Relaxed point defects in Ba2Si3Ge (Pnma)

Each is one defect in a periodic cell, named by the atoms that it adds and removes. Nearby atoms may have rearranged, and its site needn't be the most stable one. Unless it was free, the lattice is the bulk crystal's, which may come from another functional.

One Ba vacancy (Ba31Ge16Si48, charge -2), relaxed in r2SCAN:
95
Lattice="-9.0427 0 11.6259 -9.0427 0 -11.6259 -9.0427 -13.5752 0" pbc="T T T"
Si -16.306 -10.691 -9.928
Ba -13.729 -8.476 -9.392
Ba -9.18 -1.697 -8.034
Si -20.812 -13.064 -7.503
Si -11.805 -6.285 -7.516
Si -11.8 -3.895 -7.525
Ba -15.002 -5.069 -6.917
Si -9.824 -5.095 -6.896
Si -18.816 -11.881 -6.827
Ba -15.182 -11.877 -6.772
Ge -15.315 -8.435 -6.276
Ge -6.273 -1.755 -6.279
Ge -11.811 -5.08 -5.369
Ge -20.73 -11.878 -5.317
Si -17.308 -8.448 -4.755
Si -8.264 -1.733 -4.757
Ba -12.194 -8.492 -4.719
Ba -12.08 -1.664 -4.704
Si -15.36 -9.632 -4.119
Si -15.324 -7.227 -4.142
Si -6.278 -2.955 -4.145
Si -15.322 -2.882 -4.099
Si -6.316 -0.551 -4.124
Ba -17.958 -5.104 -3.6
Ba -8.914 -5.08 -3.601
Ba -22.429 -11.88 -2.242
Ba -13.512 -11.88 -2.23
Ba -13.441 -5.102 -2.221
Si -19.919 -9.677 -1.69
Si -10.828 -9.694 -1.707
Si -19.89 -7.282 -1.691
Si -10.817 -7.304 -1.718
Si -10.847 -2.901 -1.694
Si -10.871 -0.506 -1.689
Si -1.783 -0.489 -1.706
Ba -16.749 -8.584 -1.188
Ba -7.704 -1.595 -1.189
Si -12.797 -8.49 -1.071
Ba -7.613 -8.474 -1.091
Ba -16.655 -1.704 -1.093
Si -3.755 -1.693 -1.072
Si -21.879 -8.44 -1.046
Si -12.835 -1.744 -1.048
Ge -25.37 -11.883 -0.463
Ge -16.343 -5.142 -0.458
Ge -7.303 -5.046 -0.459
Ge -16.344 -11.882 -0.417
Ge -10.8 -8.487 0.442
Ge -1.758 -1.692 0.442
Ge -19.888 -8.46 0.465
Ge -10.844 -1.723 0.463
Si -23.376 -11.881 1.053
Ba -19.518 -11.884 1.066
Si -14.344 -11.881 1.108
Ba -10.471 -11.883 1.128
Ba -19.534 -5.102 1.089
Si -14.361 -5.122 1.071
Ba -10.491 -5.09 1.088
Si -5.32 -5.061 1.07
Si -25.352 -13.072 1.698
Si -16.318 -13.072 1.746
Si -16.316 -10.691 1.747
Si -16.341 -6.321 1.698
Si -7.296 -6.258 1.69
Si -16.337 -3.928 1.692
Si -7.299 -3.864 1.697
Ba -13.704 -8.517 2.22
Ba -13.728 -1.708 2.232
Ba -4.662 -1.67 2.219
Ba -18.243 -8.51 3.599
Ba -9.179 -8.491 3.593
Ba -9.201 -1.676 3.596
Si -20.903 -13.069 4.103
Si -20.905 -10.689 4.105
Si -11.772 -10.694 4.124
Si -11.797 -6.289 4.098
Si -11.805 -3.899 4.109
Si -18.915 -11.88 4.73
Ba -14.914 -11.877 4.74
Ba -15 -5.112 4.71
Si -9.823 -5.09 4.73
Ge -15.318 -8.493 5.375
Ge -6.276 -1.697 5.371
Ge -20.9 -11.877 6.259
Ge -11.811 -5.102 6.255
Si -17.311 -8.482 6.89
Ba -12.079 -8.527 6.923
Ba -12.191 -1.699 6.906
Si -8.268 -1.702 6.887
Si -15.338 -9.69 7.524
Si -15.324 -7.304 7.531
Si -6.297 -0.495 7.52
Ba -17.974 -11.879 8.014
Ba -13.442 -5.082 9.406
Si -10.819 -2.879 9.909
